Relaxed point defects in InLiMg14S15Se (P2/m)

Each is one defect in a periodic cell, named by the atoms that it adds and removes. Nearby atoms may have rearranged, and its site needn't be the most stable one. Unless it was free, the lattice is the bulk crystal's, which may come from another functional.

In in place of one S atom (In3Li2Mg28S29Se2, charge +3), loosely relaxed in r2SCAN:
64
Lattice="6.0348 0 -8.5448 -3.0328 7.4107 -8.5452 3.0328 7.4107 8.5452" pbc="T T T"
Mg 3.197 9.286 -14.087
Mg 2.979 5.591 -13.876
S 4.471 7.462 -12.787
Se 4.453 11.084 -12.768
S 1.468 5.714 -11.769
Mg 3.202 7.259 -10.564
S 4.575 1.838 -9.563
S 4.556 5.482 -9.586
Mg 0.025 5.564 -9.626
S 4.5 9.283 -9.626
Mg -0.046 9.317 -9.452
S 1.53 7.464 -8.632
S 1.525 11.086 -8.619
S 1.524 3.733 -8.527
Mg 3.004 1.879 -7.46
S -1.527 5.639 -7.497
Mg 3.008 5.577 -7.457
Mg 3.017 9.28 -7.44
S 4.577 7.42 -6.47
Mg 0.088 3.721 -6.408
Mg 0.051 7.434 -6.39
Mg 0.046 11.03 -6.443
S 4.529 11.153 -6.426
S 4.529 0.071 -6.296
S 4.534 3.683 -6.336
S 1.439 5.622 -5.418
S 1.492 9.251 -5.372
Mg 6.016 5.616 -5.315
Mg 6.004 9.259 -5.312
S 1.676 1.824 -5.229
Li 2.581 14.249 -4.489
Mg 2.902 4.073 -4.352
Se -1.489 3.733 -4.264
Li 3.023 7.498 -4.274
Mg 2.99 11.058 -4.298
In 4.001 1.308 -3.699
Mg 0.043 1.845 -3.206
S 4.553 5.541 -3.174
Mg 0.055 5.615 -3.22
Mg 0.077 9.253 -3.209
S 4.545 9.325 -3.18
S 1.589 0.049 -2.166
S 1.602 3.688 -2.155
Mg 5.993 7.461 -2.171
S 1.484 7.419 -2.07
Mg 5.949 11.137 -2.144
S 1.521 11.152 -2.116
Mg 6.095 3.886 -2.034
Mg 3.064 5.585 -1.075
Mg 3.065 9.29 -1.083
S 7.593 5.627 -1.023
In 0.012 0.005 -0.014
Mg 0.016 3.73 -0.011
In 0.049 7.429 0.028
S 4.559 7.424 0.036
Mg 0.032 11.121 0.02
S 1.545 1.867 1.032
S 1.515 5.529 1.059
Mg 6 5.536 1.089
S 1.575 9.297 1.101
Mg 3.04 7.376 2.152
S 4.393 5.38 3.093
S 1.55 7.422 4.287
Mg 3.054 5.565 5.321

In in place of one S atom (In3Li2Mg28S29Se2, charge -1), loosely relaxed in r2SCAN:
64
Lattice="6.0348 0 -8.5448 -3.0328 7.4107 -8.5452 3.0328 7.4107 8.5452" pbc="T T T"
Mg 2.958 9.036 -13.715
S 4.53 7.324 -12.627
S 1.498 5.529 -11.686
S 1.539 9.31 -11.719
Mg 2.918 7.395 -10.631
Mg -0.044 5.602 -9.605
S 4.479 5.575 -9.558
S 4.511 9.275 -9.572
In 5.996 0.056 -8.534
S 1.517 3.721 -8.542
S 1.369 7.503 -8.497
Mg 2.992 5.541 -7.468
In -1.427 9.274 -7.439
Mg 2.956 9.278 -7.434
Mg 3.017 12.985 -7.44
S 4.677 3.589 -6.492
S 4.549 7.383 -6.465
Mg 0.095 3.705 -6.414
S 4.523 11.087 -6.411
Mg 0.215 11.167 -6.364
S 4.412 14.752 -6.29
Mg 0.048 7.312 -6.149
S 1.512 1.892 -5.401
S 1.585 5.54 -5.374
Mg 6.031 5.543 -5.372
S 1.508 12.954 -5.365
Mg 5.981 9.229 -5.319
S 1.565 9.279 -5.285
Mg 5.971 12.983 -5.328
Mg 3.073 3.698 -4.353
Li 3.055 7.423 -4.263
Li 2.986 14.788 -4.28
Se -1.483 11.118 -4.243
Mg 3.028 11.123 -4.24
S 4.572 5.546 -3.225
Mg 0.06 5.573 -3.228
Mg 0.057 9.248 -3.195
S 4.496 9.266 -3.213
Mg 0.07 13.016 -3.224
S 1.526 3.793 -2.281
Mg 5.994 7.44 -2.206
Mg 5.91 11.094 -2.168
Mg 6.005 3.752 -2.132
S 1.492 7.418 -2.094
S 1.506 11.121 -2.085
Mg 3.006 1.971 -1.29
S 7.435 9.336 -1.2
Mg 3.076 5.565 -1.117
Mg 3.061 9.282 -1.09
S 7.582 5.606 -1.023
Mg -0.009 3.745 -0.233
S 4.604 3.775 -0.027
In 0.02 7.418 0.002
S 4.536 7.424 -0.023
Mg 0.019 11.136 0.047
S 1.537 5.583 1.02
S 1.525 9.241 1.062
Mg 6.069 9.235 1.07
S 1.575 12.847 1.145
Mg 3.098 7.418 2.155
S 1.508 7.392 4.227
Se 1.515 11.108 4.264
Mg 3.078 9.204 5.284
S 4.577 7.404 6.268

In in place of one S atom (In3Li2Mg28S29Se2, charge -3, atomic moments summing to 1 μB), loosely relaxed in r2SCAN:
64
Lattice="6.0348 0 -8.5448 -3.0328 7.4107 -8.5452 3.0328 7.4107 8.5452" pbc="T T T"
Mg 2.908 7.407 -10.88
S 4.523 5.464 -9.66
S 4.531 9.352 -9.656
S 4.495 1.907 -9.643
S 4.489 12.91 -9.649
In -2.976 7.399 -8.574
In 1.504 7.407 -8.551
In 5.984 7.403 -8.527
Mg 3.037 5.565 -7.299
Mg 3.033 9.248 -7.298
Mg 0.092 3.719 -6.43
S 4.515 3.731 -6.446
Mg 0.09 11.092 -6.428
S 4.514 11.077 -6.446
Mg 0.099 7.41 -6.222
S 4.561 7.408 -6.22
Mg 5.99 1.838 -5.404
Mg 5.987 12.977 -5.409
Mg 6.012 5.59 -5.302
Mg 6.015 9.225 -5.299
S 1.495 5.481 -5.225
S 1.496 9.335 -5.222
Mg 3.02 3.702 -4.278
S -1.514 7.404 -4.279
Mg 3.02 11.113 -4.278
Li 3.019 7.407 -4.227
S 4.544 1.924 -3.333
S 4.546 12.891 -3.336
S 4.548 5.532 -3.16
Mg 0.05 9.25 -3.153
S 4.547 9.281 -3.16
Mg 0.054 5.567 -3.15
S 1.558 7.411 -2.175
Mg 6.014 7.408 -2.165
S 1.524 3.668 -2.11
Mg 5.949 3.682 -2.126
S 1.526 11.144 -2.11
Mg 5.948 11.131 -2.128
Mg 3.005 1.839 -1.257
Mg 3.005 12.978 -1.259
Mg 3.037 5.557 -1.079
Mg 3.041 9.259 -1.077
Mg 0.003 3.708 -0.005
S 4.535 3.735 -0.005
S 4.536 7.406 -0.006
Mg 0.002 11.119 -0.006
S 4.538 11.084 -0.006
S 1.51 1.941 1.097
S 1.553 5.499 1.093
Mg 6.036 5.556 1.067
S 1.544 9.317 1.086
Mg 6.032 9.259 1.066
S 1.518 12.873 1.104
Mg 3.058 7.411 2.154
S 7.514 7.411 2.164
S 4.524 5.534 3.147
S 4.527 9.282 3.148
Li 6.054 7.409 4.215
Se 1.518 3.712 4.267
S 1.518 7.404 4.266
Se 1.519 11.112 4.267
Mg 3.06 5.59 5.29
Mg 3.058 9.225 5.286
S 4.511 7.41 6.208

In in place of one S atom (In3Li2Mg28S29Se2, charge +2, atomic moments summing to 0.6 μB), loosely relaxed in r2SCAN:
64
Lattice="6.0348 0 -8.5448 -3.0328 7.4107 -8.5452 3.0328 7.4107 8.5452" pbc="T T T"
Mg 2.987 5.598 -13.875
S 4.496 7.449 -12.766
Se 4.466 11.084 -12.77
In 1.027 8.29 -11.992
S 1.557 5.639 -11.699
Mg 3.292 7.255 -10.5
S 4.53 1.892 -9.61
Mg 0.029 5.56 -9.615
S 4.523 9.283 -9.604
S 4.537 12.978 -9.611
S 4.609 5.486 -9.543
S 1.538 7.456 -8.595
S 1.525 11.091 -8.597
S 1.525 3.744 -8.545
Mg 3 1.913 -7.478
S -1.484 5.576 -7.466
Mg 2.986 12.932 -7.48
Mg 3.013 5.562 -7.427
S -1.476 9.314 -7.444
Mg 3.019 9.282 -7.425
Mg 0.063 3.767 -6.429
Mg 0.05 7.427 -6.36
S 4.574 7.422 -6.448
Mg 0.058 11.063 -6.414
S 4.531 11.157 -6.418
S 4.51 0.073 -6.285
S 4.536 3.692 -6.347
Mg 6.153 1.871 -5.48
S 1.491 1.957 -5.377
S 1.481 5.626 -5.378
S 1.504 9.267 -5.361
S 1.405 12.829 -5.422
Mg 6.007 5.607 -5.303
Mg 6 9.266 -5.305
Mg 2.909 3.925 -4.354
Se -1.501 3.743 -4.259
Li 3.023 7.469 -4.274
Mg 3.007 11.106 -4.283
Mg 0.044 1.863 -3.224
S 4.54 5.496 -3.18
Mg 0.082 5.596 -3.216
Mg 0.087 9.257 -3.211
S 4.538 9.314 -3.185
Mg 0.055 12.993 -3.233
S 1.636 0.076 -2.218
Mg 5.994 7.437 -2.175
S 1.599 3.685 -2.136
Mg 6.064 3.817 -2.055
S 1.499 7.42 -2.079
Mg 5.989 11.106 -2.12
S 1.529 11.159 -2.119
Mg 3.069 5.581 -1.086
Mg 3.069 9.297 -1.09
Mg 2.968 1.926 -0.866
In 0.004 0.006 -0.012
Mg 0.024 3.694 0.014
In 0.055 7.431 0.033
S 4.56 7.422 0.034
Mg 0.029 11.14 0.015
S 1.524 5.535 1.064
S 1.532 9.294 1.068
Mg 2.961 7.412 2.107
Li 5.424 7.294 3.529
S 1.545 7.422 4.281

In in place of one S atom (In3Li2Mg28S29Se2, charge -2, atomic moments summing to 0.4 μB), relaxed in r2SCAN:
64
Lattice="6.0348 0 -8.5448 -3.0328 7.4107 -8.5452 3.0328 7.4107 8.5452" pbc="T T T"
Mg 2.887 7.406 -10.896
S 4.534 9.328 -9.652
S 4.537 5.488 -9.65
In -2.962 7.411 -8.575
In 1.503 7.408 -8.551
In 5.97 7.412 -8.528
Mg 3.021 5.528 -7.287
Mg 3.022 9.288 -7.288
Mg 0.097 3.717 -6.421
S 4.529 3.721 -6.44
Mg 0.098 11.1 -6.422
S 4.529 11.097 -6.441
S 4.581 7.406 -6.295
Mg 0.12 7.407 -6.206
Mg 5.997 1.833 -5.399
Mg 5.999 12.982 -5.397
Mg 6.008 5.594 -5.3
Mg 6.006 9.221 -5.301
S 1.5 5.477 -5.218
S 1.5 9.338 -5.217
Mg 3.02 3.702 -4.278
S -1.514 7.41 -4.279
Mg 3.02 11.113 -4.279
Li 3.017 7.408 -4.233
S 4.54 1.927 -3.338
S 4.539 12.887 -3.339
S 4.538 5.542 -3.169
Mg 0.041 5.572 -3.159
Mg 0.043 9.243 -3.157
S 4.539 9.273 -3.168
Mg 5.999 7.406 -2.174
S 1.511 3.687 -2.116
Mg 5.943 3.689 -2.135
S 1.523 7.406 -2.107
S 1.511 11.132 -2.117
Mg 5.942 11.128 -2.136
Mg 3.017 1.877 -1.27
Mg 3.019 12.939 -1.268
S 7.534 5.536 -1.087
Mg 3.05 5.553 -1.08
Mg 3.047 9.263 -1.08
S 7.53 9.278 -1.091
Mg 0.002 3.7 -0.007
S 4.536 3.721 -0.006
S 4.536 7.41 -0.006
Mg 0.003 11.11 -0.006
S 4.537 11.092 -0.006
S 1.506 1.918 1.096
S 1.538 5.536 1.076
Mg 6.023 5.553 1.068
S 1.543 9.279 1.08
Mg 6.026 9.263 1.069
S 1.501 12.899 1.093
S 7.551 7.406 2.095
Mg 3.073 7.406 2.162
S 4.535 5.542 3.158
S 4.534 9.273 3.158
Li 6.056 7.408 4.221
Se 1.519 3.711 4.267
S 1.519 7.409 4.266
Se 1.52 11.1 4.267
Mg 3.066 5.595 5.288
Mg 3.066 9.221 5.29
S 4.492 7.407 6.284

In in place of one Se atom (In3Li2Mg28S30Se, charge +1), relaxed in r2SCAN:
64
Lattice="6.0348 0 -8.5448 -3.0328 7.4107 -8.5452 3.0328 7.4107 8.5452" pbc="T T T"
Mg 2.946 5.609 -13.85
S 1.486 5.565 -11.743
Mg 2.968 7.429 -10.75
S -1.483 7.439 -10.65
Mg 2.964 11.113 -10.469
S 4.502 5.574 -9.667
Mg 0.059 5.566 -9.601
S 4.538 9.261 -9.54
S 4.537 12.972 -9.536
S 1.502 7.452 -8.548
Mg 2.944 5.566 -7.497
S -1.498 5.572 -7.431
Mg 2.964 9.275 -7.39
Mg 2.968 12.958 -7.385
S 4.435 3.703 -6.543
Mg 0.12 3.704 -6.383
S 4.486 7.439 -6.449
S 4.497 11.114 -6.393
Mg 0.035 7.429 -6.347
Mg 5.861 1.812 -5.535
Mg 5.85 5.602 -5.549
S 1.517 5.566 -5.354
Mg 5.98 9.209 -5.304
S 1.355 9.367 -5.311
Li 3.026 0.007 -4.27
Mg 3.034 3.704 -4.308
Li 3.018 7.41 -4.278
S -1.516 7.565 -4.276
Mg 3.001 11.114 -4.245
S 4.681 1.957 -3.243
S 4.685 5.45 -3.244
Mg 0.057 5.609 -3.248
S 4.52 9.251 -3.2
Mg 0.176 9.223 -3.018
Mg 0.187 13.012 -3.004
S 1.54 3.703 -2.159
Mg 6.003 7.389 -2.205
Mg 5.916 11.113 -2.17
S 1.547 7.386 -2.111
S 1.601 11.112 -2.009
Mg 3.072 1.864 -1.163
Mg 3.068 5.548 -1.167
S 7.538 9.247 -1.12
Mg 3.092 9.251 -1.058
Mg -0.03 3.706 -0.084
S 4.535 3.707 -0.005
In 0.002 7.409 -0.007
S 4.535 7.365 -0.003
S 4.534 11.114 -0.004
Mg 0.031 11.117 0.076
S 1.497 1.85 0.988
S 1.501 5.56 0.982
Mg 5.978 9.252 1.049
S 1.531 9.246 1.112
Mg 3.074 3.702 1.915
S 7.521 7.387 2.104
Mg 3.066 7.389 2.197
S 4.382 5.449 3.237
S 4.549 9.252 3.191
In 1.518 3.73 4.268
S 1.517 7.243 4.269
Se 1.517 11.114 4.268
Mg 3.09 9.21 5.297
In 3.033 7.409 8.545

In in place of one Se atom (In3Li2Mg28S30Se, charge +3), loosely relaxed in r2SCAN:
64
Lattice="6.0348 0 -8.5448 -3.0328 7.4107 -8.5452 3.0328 7.4107 8.5452" pbc="T T T"
Mg 2.684 8.803 -13.893
S 4.515 7.45 -12.808
S 1.578 9.304 -11.764
S 1.496 5.558 -11.736
Mg 2.968 7.388 -10.698
S 4.532 9.315 -9.727
S 4.531 1.849 -9.553
Mg 0.032 5.552 -9.629
S 4.531 5.562 -9.554
In 6.023 7.444 -8.565
S 1.474 7.458 -8.551
In 6.023 14.788 -8.565
S 1.527 3.705 -8.523
Mg 6.03 3.705 -8.53
S -1.523 5.579 -7.485
Mg 2.936 5.6 -7.475
Mg 2.977 9.302 -7.516
S -1.528 9.343 -7.276
Mg 0.391 11.115 -6.627
S 4.446 7.553 -6.541
S 4.496 11.116 -6.467
Mg 0.125 3.705 -6.375
Mg 0.053 7.392 -6.354
S 4.685 3.706 -6.284
S 1.538 1.856 -5.342
S 1.538 5.554 -5.343
Mg 5.716 6.019 -5.348
S 1.448 9.316 -5.324
Mg 5.975 9.32 -5.329
S 1.447 12.915 -5.325
Mg 5.975 12.913 -5.329
In 7.216 3.706 -4.989
Se -1.496 3.706 -4.256
Mg 3.014 3.706 -4.259
Li 2.985 7.443 -4.26
S 7.547 7.371 -4.264
Mg 3.038 11.116 -4.254
Li 2.986 14.789 -4.26
Mg 0.059 1.852 -3.212
S 4.61 5.518 -3.219
Mg 0.06 5.559 -3.212
S 4.529 9.264 -3.19
Mg 0.168 9.114 -3.146
Mg 0.168 13.118 -3.146
Mg 6.001 7.434 -2.152
S 1.466 11.116 -2.157
Mg 5.928 11.116 -2.153
S 1.536 3.705 -2.068
Mg 5.97 3.706 -2.094
S 1.52 0.071 -2.048
S 1.521 7.34 -2.048
S 7.566 5.506 -1.183
Mg 3.074 1.856 -1.137
Mg 3.074 5.554 -1.136
Mg 3.065 9.269 -1.084
S 4.579 3.705 -0.103
S 4.507 7.363 -0.005
Mg 0.015 11.116 -0.009
Mg 6.01 5.52 1.03
S 1.51 9.242 1.06
Mg 5.968 9.221 1.07
S 1.505 5.479 1.267
S 7.479 7.269 2.003
Mg 3.085 7.429 2.191

In in place of one Se atom (In3Li2Mg28S30Se, charge +2, atomic moments summing to 0.5 μB), loosely relaxed in r2SCAN:
64
Lattice="6.0348 0 -8.5448 -3.0328 7.4107 -8.5452 3.0328 7.4107 8.5452" pbc="T T T"
S 1.487 5.564 -11.746
Mg 2.967 7.415 -10.736
S -1.474 7.48 -10.614
Mg 2.903 11.11 -10.469
Mg 0.056 5.561 -9.61
S 4.516 5.58 -9.634
S 4.55 9.28 -9.622
S 4.55 12.951 -9.617
Mg 6.01 3.705 -8.594
In -3.033 7.409 -8.544
S 1.502 7.455 -8.548
S -1.512 5.578 -7.464
Mg 2.948 5.56 -7.487
Mg 2.964 9.279 -7.424
Mg 2.969 12.956 -7.418
S 4.5 3.703 -6.472
S 4.477 7.481 -6.484
Mg 0.115 3.703 -6.385
Mg 0.036 7.415 -6.363
S 4.487 11.115 -6.429
Mg 5.825 1.702 -5.488
Mg 5.803 5.715 -5.508
S 1.515 5.565 -5.352
Mg 5.976 9.245 -5.319
S 1.368 9.356 -5.314
Mg 5.976 12.984 -5.318
Li 3.024 0.005 -4.271
Mg 3.02 3.703 -4.299
Li 3.015 7.412 -4.279
S -1.515 7.526 -4.276
Mg 3.016 11.113 -4.254
Mg 0.061 1.835 -3.233
S 4.668 1.946 -3.239
S 4.674 5.459 -3.242
Mg 0.061 5.573 -3.234
S 4.521 9.251 -3.202
Mg 0.213 9.111 -3.064
Mg 0.233 13.125 -3.043
Mg 6.003 7.402 -2.189
Mg 5.921 11.113 -2.167
S 1.549 3.704 -2.123
S 1.554 7.348 -2.079
S 1.538 11.112 -2.079
Mg 3.073 1.867 -1.13
Mg 3.066 5.547 -1.134
S 7.552 9.239 -1.087
Mg 3.086 9.255 -1.067
S 4.535 3.708 -0.006
In 0.004 7.408 -0.008
S 4.536 7.362 -0.003
Mg 0.026 11.116 0.041
S 4.534 11.113 -0.004
S 1.486 1.871 1.07
S 1.488 5.537 1.064
S 1.517 9.24 1.081
Mg 5.983 9.256 1.06
Mg 3.135 3.698 1.911
S 7.515 7.348 2.071
Mg 3.065 7.401 2.181
S 4.392 5.457 3.235
S 4.547 9.25 3.194
In 1.522 3.755 4.266
S 1.517 7.273 4.269
Se 1.517 11.113 4.269

In in place of one Li atom (In3LiMg28S30Se2, charge +2), loosely relaxed in r2SCAN:
64
Lattice="6.0348 0 -8.5448 -3.0328 7.4107 -8.5452 3.0328 7.4107 8.5452" pbc="T T T"
Mg 3.008 5.561 -13.891
S 4.507 7.413 -12.827
S 1.47 5.593 -11.767
Mg 3.035 7.414 -10.678
Mg 0.018 5.53 -9.597
S 4.502 5.536 -9.619
S 4.502 9.292 -9.62
S 1.494 7.414 -8.57
S 1.498 3.711 -8.55
S -1.528 5.583 -7.498
Mg 2.991 5.561 -7.452
Mg 2.992 9.266 -7.452
S 4.56 7.413 -6.471
S 4.518 0.004 -6.401
Mg 0.057 3.748 -6.427
S 4.519 3.689 -6.427
Mg 0.062 7.413 -6.366
Mg 0.058 11.081 -6.426
S 4.519 11.139 -6.426
S 1.494 5.542 -5.37
S 1.494 9.286 -5.37
Mg 6.041 1.856 -5.345
Mg 5.982 5.591 -5.324
Mg 5.982 9.236 -5.324
In 3.013 0.004 -4.272
Se -1.517 3.707 -4.275
Mg 3.017 3.797 -4.276
Li 3.017 7.414 -4.275
Mg 3.017 11.031 -4.275
S 4.503 1.823 -3.222
S 4.538 5.542 -3.18
Mg 0.05 5.591 -3.226
Mg 0.05 9.236 -3.226
S 4.539 9.286 -3.18
Mg 5.971 7.414 -2.185
S 1.513 0.003 -2.149
S 1.514 3.689 -2.126
Mg 5.975 3.748 -2.124
S 1.473 7.414 -2.08
S 1.514 11.138 -2.126
Mg 5.974 11.081 -2.125
Mg 3.051 1.888 -1.051
Mg 3.041 5.56 -1.097
S 7.56 5.583 -1.052
S 7.56 9.245 -1.052
Mg 3.041 9.266 -1.097
In 0.001 0.003 -0.005
Mg 0 3.724 -0.004
S 4.531 3.706 -0.004
In -0.002 7.414 -0.004
S 4.539 7.414 0.019
Mg 0 11.104 -0.002
S 1.505 1.834 1.048
Mg 6.011 5.525 1.045
Mg 6.01 9.303 1.044
S 1.53 5.537 1.07
S 1.53 9.29 1.069
Mg 2.999 7.414 2.128
S 4.562 5.593 3.217
S 4.562 9.235 3.217
Se 1.517 3.711 4.271
S 1.525 7.414 4.276
Mg 3.027 5.564 5.343
Mg 3.026 9.264 5.342

In in place of one Mg atom (In3Li2Mg27S30Se2, charge +1), relaxed in r2SCAN:
64
Lattice="6.0348 0 -8.5448 -3.0328 7.4107 -8.5452 3.0328 7.4107 8.5452" pbc="T T T"
Mg 2.948 7.409 -10.729
Mg 0.016 5.551 -9.641
S 4.502 5.561 -9.619
S 4.49 9.293 -9.633
Mg 6.005 3.707 -8.569
In 6.003 7.442 -8.568
S 1.494 7.423 -8.545
Mg 2.979 5.551 -7.457
Mg 3.015 9.249 -7.466
S 4.552 7.412 -6.46
Mg 0.108 3.708 -6.39
S 4.529 3.708 -6.431
Mg 0.037 7.369 -6.375
In 0.083 11.117 -6.387
S 4.511 11.118 -6.436
S 1.515 1.861 -5.352
S 1.515 5.553 -5.352
Mg 5.96 1.812 -5.323
Mg 5.961 5.602 -5.323
Mg 5.987 9.24 -5.321
S 1.518 9.267 -5.349
S 1.517 12.969 -5.35
Mg 5.987 12.997 -5.321
Mg 3.01 3.707 -4.279
Se 7.538 3.707 -4.26
S -1.518 7.423 -4.282
Se 7.548 11.118 -4.277
Li 3.056 0.06 -4.244
Li 3.056 7.355 -4.246
Mg 3.059 11.118 -4.245
Mg 0.042 1.83 -3.232
S 4.528 1.875 -3.189
S 4.528 5.54 -3.19
Mg 0.043 5.586 -3.232
Mg 0.043 9.219 -3.196
S 4.519 9.265 -3.197
S 4.519 12.972 -3.197
Mg 5.981 7.416 -2.184
Mg 5.925 11.118 -2.161
S 1.479 0.003 -2.089
S 1.508 3.708 -2.115
Mg 5.915 3.707 -2.149
S 1.478 7.412 -2.089
S 1.501 11.119 -2.131
Mg 3.033 1.842 -1.119
S 7.523 5.533 -1.087
Mg 3.034 5.574 -1.12
Mg 3.049 9.274 -1.096
S 7.534 9.266 -1.074
S 4.532 3.707 -0.006
S 4.527 7.403 0.001
In 9.036 7.384 -0.023
Mg 0.004 11.117 -0.001
S 4.53 11.118 -0.005
S 1.523 1.863 1.065
S 1.523 5.552 1.065
Mg 6.047 5.576 1.079
S 1.519 9.269 1.061
Mg 6.012 9.275 1.088
S 1.518 12.967 1.06
S 7.584 7.413 2.085
Mg 3.07 7.456 2.17
S 1.515 7.403 4.264
Mg 3.076 5.606 5.349

In in place of one Mg atom (In3Li2Mg27S30Se2, charge -1), loosely relaxed in r2SCAN:
64
Lattice="6.0348 0 -8.5448 -3.0328 7.4107 -8.5452 3.0328 7.4107 8.5452" pbc="T T T"
S 4.511 7.416 -12.825
Se 4.47 11.115 -12.712
Mg 2.959 7.396 -10.724
S 4.486 1.896 -9.631
S 4.487 5.515 -9.63
S 4.522 9.264 -9.621
Mg 6.012 3.705 -8.569
S 1.555 11.117 -8.617
S 1.497 7.42 -8.544
Mg 2.994 1.858 -7.452
Mg 2.992 5.558 -7.452
Mg 3.007 9.251 -7.45
Mg 0.085 3.708 -6.41
S 4.537 3.709 -6.427
Mg 0.026 7.378 -6.378
S 4.49 7.415 -6.378
In 0.026 11.119 -6.404
S 4.51 11.121 -6.431
S 1.494 5.54 -5.369
Mg 5.963 1.804 -5.33
Mg 5.966 5.611 -5.328
S 1.521 9.236 -5.322
Mg 5.978 9.231 -5.331
Mg 5.98 13.005 -5.328
Li 3.048 0.032 -4.262
Mg 3.005 3.708 -4.287
Li 3.048 7.382 -4.263
S 7.545 7.413 -4.279
Se 7.544 11.116 -4.278
Mg 3.036 11.117 -4.249
Mg 0.047 1.824 -3.226
S 4.523 1.859 -3.198
Mg 0.046 5.592 -3.227
S 4.523 5.556 -3.197
Mg 0.057 9.216 -3.203
S 4.54 9.289 -3.187
S 4.538 12.949 -3.188
S 1.522 7.419 -2.186
Mg 5.992 7.428 -2.179
S 1.515 3.708 -2.12
Mg 5.923 3.707 -2.139
S 1.51 11.12 -2.115
Mg 5.95 11.119 -2.142
Mg 3.032 1.837 -1.12
Mg 3.033 5.578 -1.121
S 7.56 5.564 -1.071
Mg 3.039 9.266 -1.102
Mg 3.042 12.969 -1.102
In -0.001 7.424 -0.005
S 4.531 7.407 0.002
Mg 0.004 11.114 0.002
S 4.534 11.117 -0.007
S 1.487 1.824 1.03
S 1.485 5.587 1.029
Mg 6.037 5.573 1.095
S 1.542 9.326 1.079
S 1.535 12.915 1.074
Mg 3.057 7.445 2.167
S 7.526 7.408 2.163
S 4.557 5.594 3.225
S 4.527 9.284 3.178
Mg 3.087 5.607 5.341
S 4.552 7.405 6.364
In 3.031 7.409 8.541

Mg in place of one Li atom (In4Li3Mg57S60Se4, charge +1), relaxed in r2SCAN:
128
Lattice="-6.0348 -7.4107 8.5448 6.0348 -7.4107 -8.5448 12.1004 -7.4107 8.5456" pbc="T T T"
Mg 6.016 -9.245 -5.338
Mg 3.018 -7.411 -4.272
S 7.548 -7.411 -4.274
S 4.5 -9.244 -3.211
Mg 9.123 -9.237 -3.228
S 4.5 -5.577 -3.212
Mg 6.02 -7.411 -2.157
S 1.513 -11.11 -2.12
Mg 5.947 -11.129 -2.139
S 10.577 -11.117 -2.116
S 1.501 -7.411 -2.121
S 1.513 -3.711 -2.12
Mg 3.052 -12.967 -1.097
S 7.541 -12.959 -1.066
Mg 12.117 -12.963 -1.098
Mg 3.046 -9.282 -1.063
S 7.528 -9.276 -1.076
Mg 3.046 -5.539 -1.063
S 13.606 -14.822 0.006
Mg 0 -11.116 0
S 4.532 -11.116 -0.004
Mg 9.068 -11.116 0
S 13.604 -11.116 0.005
In -0.02 -7.411 0.028
S 4.53 -7.411 -0.005
In 9.068 -7.411 0.001
Mg 0 -3.705 0
S 4.532 -3.705 -0.004
S 1.521 -12.969 1.065
Mg 6.025 -12.966 1.096
S 10.608 -12.956 1.076
Mg 15.09 -12.95 1.064
S 1.522 -9.262 1.064
Mg 6.019 -9.27 1.099
S 10.594 -9.273 1.067
S 1.521 -5.559 1.064
Mg 6.019 -5.552 1.099
S 1.521 -1.852 1.065
S 7.594 -14.821 2.092
S 16.635 -14.822 2.122
S 7.559 -11.116 2.117
Mg 12.189 -11.103 2.14
S 7.584 -7.411 2.085
Mg 3.093 -14.822 2.183
Mg 12.116 -14.821 2.158
Mg 3.147 -11.116 2.159
Mg 3.09 -7.411 2.188
Mg 3.147 -3.706 2.159
S 4.545 -16.685 3.189
S 13.636 -16.655 3.213
Mg 9.013 -16.648 3.229
Mg -0.019 -12.987 3.207
S 4.546 -12.959 3.189
Mg 9.013 -12.995 3.229
S 13.635 -12.988 3.212
S 4.542 -9.274 3.194
Mg -0.051 -9.232 3.23
Mg 9.016 -9.233 3.223
Mg -0.051 -5.59 3.23
S 4.542 -5.548 3.194
Li 6.051 -14.821 4.273
S 10.588 -14.821 4.275
Mg -3.017 -11.073 4.273
Se 1.513 -11.115 4.274
Mg 6.051 -11.116 4.273
Se 10.588 -11.115 4.272
Li -3.017 -7.411 4.273
S 1.516 -7.411 4.274
Li 6.05 -7.411 4.273
S 10.585 -7.411 4.272
Mg -3.017 -3.748 4.273
Se 1.513 -3.706 4.274
Mg 6.05 -3.705 4.273
Mg 12.12 -16.656 5.339
Mg 3.088 -12.995 5.316
Mg 12.12 -12.987 5.338
Mg 3.085 -9.233 5.323
Mg 12.152 -9.232 5.316
Mg 3.085 -5.589 5.323
S 7.555 -16.684 5.357
S 7.556 -12.958 5.357
S -1.503 -9.281 5.359
S 7.559 -9.273 5.351
S -1.503 -5.54 5.359
S 7.559 -5.547 5.351
Mg 8.954 -18.527 6.387
Mg 9.008 -14.821 6.363
Mg -0.088 -11.103 6.405
S 4.542 -11.116 6.429
Mg 8.954 -11.115 6.387
S -4.539 -7.411 6.432
Mg -0.041 -7.411 6.371
Mg 9.011 -7.411 6.357
S 4.508 -14.821 6.454
S 4.517 -7.411 6.461
Mg 6.076 -16.677 7.449
Mg 6.077 -12.966 7.45
Mg -2.983 -9.265 7.448
Mg 6.082 -9.269 7.446
S 10.58 -20.381 7.482
S 10.58 -16.674 7.481
S 1.493 -12.957 7.469
S 10.58 -12.969 7.481
S 1.507 -9.273 7.478
S 10.58 -9.263 7.482
S 7.566 -14.821 8.546
Mg 3.033 -11.116 8.545
In -6.015 -7.411 8.517
S -1.5 -7.411 8.544
In 3.033 -7.411 8.545
S 7.569 -11.116 8.55
Mg 9.05 -16.676 9.643
S 4.559 -12.959 9.612
Mg 9.05 -12.967 9.643
Mg -0.01 -9.267 9.641
S 4.573 -9.275 9.621
Mg 9.055 -9.282 9.609
S 10.589 -18.533 10.666
Mg 6.107 -14.822 10.719
S 10.605 -14.821 10.658
S 1.524 -11.117 10.662
Mg 6.154 -11.129 10.685
S 10.588 -11.11 10.666
S 7.569 -16.693 11.732
S 7.569 -12.951 11.732
Mg 2.981 -12.999 11.768
Se 4.553 -11.117 12.817
Mg 6.117 -13.001 13.86
